Relaxed point defects in VNiPt2 (I4/mmm)

Each is one defect in a periodic cell, named by the atoms that it adds and removes. Nearby atoms may have rearranged, and its site needn't be the most stable one. Unless it was free, the lattice is the bulk crystal's, which may come from another functional.

One Ni vacancy (Ni15Pt32V16, net moment 0.4 μB), relaxed in r2SCAN:
63
Lattice="-7.612 -0.0016 7.4531 0.0016 7.612 7.4531 -15.2208 15.2208 14.9063" pbc="T T T"
V -1.904 1.904 3.727
Ni -3.805 3.805 3.727
Pt -3.805 1.9 5.587
Pt -1.9 3.805 5.587
Ni -5.709 5.709 7.448
V -7.611 3.804 7.453
V -3.805 3.805 7.452
V -3.804 7.611 7.453
Pt -9.512 3.803 9.319
Pt -5.71 3.804 9.314
Pt -7.61 5.708 9.315
Pt -3.804 5.71 9.314
Pt -5.708 7.61 9.315
Pt -3.803 9.512 9.319
V -9.509 5.711 11.18
V -5.709 5.709 11.18
Ni -7.61 7.61 11.18
V -9.512 9.512 11.18
V -5.711 9.509 11.18
Ni -11.416 11.416 11.18
Pt -11.418 5.709 13.041
Pt -9.513 7.611 13.045
Pt -11.417 9.51 13.045
Pt -7.611 9.513 13.045
Pt -13.321 11.414 13.045
Pt -9.51 11.417 13.045
Pt -5.709 11.418 13.041
Pt -11.414 13.321 13.045
Ni -13.321 9.51 14.904
Ni -9.512 9.512 14.911
V -15.222 11.415 14.906
V -11.416 11.416 14.908
Ni -13.319 13.319 14.911
Ni -9.51 13.321 14.904
V -15.221 15.221 14.931
V -11.415 15.222 14.906
Pt -15.223 9.511 16.768
Pt -17.122 11.415 16.768
Pt -13.321 11.416 16.772
Pt -15.222 13.332 16.787
Pt -11.416 13.321 16.772
Pt -17.109 15.22 16.787
Pt -13.332 15.222 16.787
Pt -9.511 15.223 16.768
Pt -15.22 17.109 16.787
Pt -11.415 17.122 16.768
Ni -15.222 11.426 18.633
V -17.133 13.309 18.633
V -13.316 13.316 18.633
Ni -19.016 15.219 18.633
Ni -11.426 15.222 18.633
V -13.309 17.133 18.633
Ni -15.219 19.016 18.633
Pt -15.222 13.332 20.479
Pt -20.931 15.219 20.498
Pt -17.109 15.22 20.479
Pt -13.332 15.222 20.479
Pt -15.22 17.109 20.479
Pt -15.219 20.931 20.498
V -15.221 15.221 22.335
Ni -20.932 17.12 22.362
Ni -17.122 17.122 22.355
Ni -17.12 20.932 22.362
